Relaxed crystal structures

MnPdF6 (R-3), relaxed in r2SCAN+U:
{"group": "R-3", "cell": {"a": 5.14, "c": 13.829}, "sites": [["Mn", "3a", 0, 0, 0], ["Pd", "3b", 0, 0, 0.5], ["F", "18f", 0.0071, 0.3807, 0.2488]]}

Rb2MnPdF6 (P4/mmm), relaxed in r2SCAN+U:
{"group": "P4/mmm", "cell": {"a": 4.276, "c": 8.511}, "sites": [["Rb", "2h", 0.5, 0.5, 0.2536], ["Mn", "1a", 0, 0, 0], ["Pd", "1b", 0, 0, 0.5], ["F", "2f", 0, 0.5, 0], ["F", "2e", 0, 0.5, 0.5], ["F", "2g", 0, 0, 0.2431]]}

MnPdF4 (P-421m), relaxed in r2SCAN+U:
{"group": "P-42_1m", "cell": {"a": 4.959, "c": 6.632}, "sites": [["Mn", "2c", 0, 0.5, 0.1234], ["Pd", "2c", 0, 0.5, 0.6273], ["F", "4e", 0.2996, 0.7996, 0.1181], ["F", "4e", 0.3069, 0.8069, 0.6313]]}

MnPdF4 (Pmn21), relaxed in r2SCAN+U:
{"group": "Pmn2_1", "cell": {"a": 3.324, "b": 9.941, "c": 4.931}, "sites": [["Mn", "2a", 0, 0.879, 0], ["Pd", "2a", 0, 0.3708, -0.0011], ["F", "2a", 0, 0.0263, 0.3044], ["F", "2a", 0, 0.7305, 0.7049], ["F", "2a", 0, 0.5293, 0.2963], ["F", "2a", 0, 0.2133, 0.6932]]}

Rb2MnPdF6 (P4/mmm), relaxed in r2SCAN+U:
{"group": "P4/mmm", "cell": {"a": 6.024, "c": 4.277}, "sites": [["Rb", "2e", 0, 0.5, 0.5], ["Mn", "1a", 0, 0, 0], ["Pd", "1c", 0.5, 0.5, 0], ["F", "4j", 0.2423, 0.2423, 0], ["F", "1b", 0, 0, 0.5], ["F", "1d", 0.5, 0.5, 0.5]]}

TlMnF3 (Pm-3m), relaxed in r2SCAN+U:
{"group": "Pm-3m", "cell": {"a": 4.242}, "sites": [["Tl", "1b", 0.5, 0.5, 0.5], ["Mn", "1a", 0, 0, 0], ["F", "3d", 0.5, 0, 0]]}

Tl2MnPdF6 (P4/mmm), relaxed in r2SCAN+U:
{"group": "P4/mmm", "cell": {"a": 6.026, "c": 4.281}, "sites": [["Tl", "2e", 0, 0.5, 0.5], ["Mn", "1a", 0, 0, 0], ["Pd", "1c", 0.5, 0.5, 0], ["F", "4j", 0.2423, 0.2423, 0], ["F", "1b", 0, 0, 0.5], ["F", "1d", 0.5, 0.5, 0.5]]}

Tl2MnPdF6 (P4/mmm), relaxed in HSE06:
{"group": "P4/mmm", "cell": {"a": 6.076, "c": 4.316}, "sites": [["Tl", "2e", 0, 0.5, 0.5], ["Mn", "1a", 0, 0, 0], ["Pd", "1c", 0.5, 0.5, 0], ["F", "4j", 0.2443, 0.2443, 0], ["F", "1b", 0, 0, 0.5], ["F", "1d", 0.5, 0.5, 0.5]]}
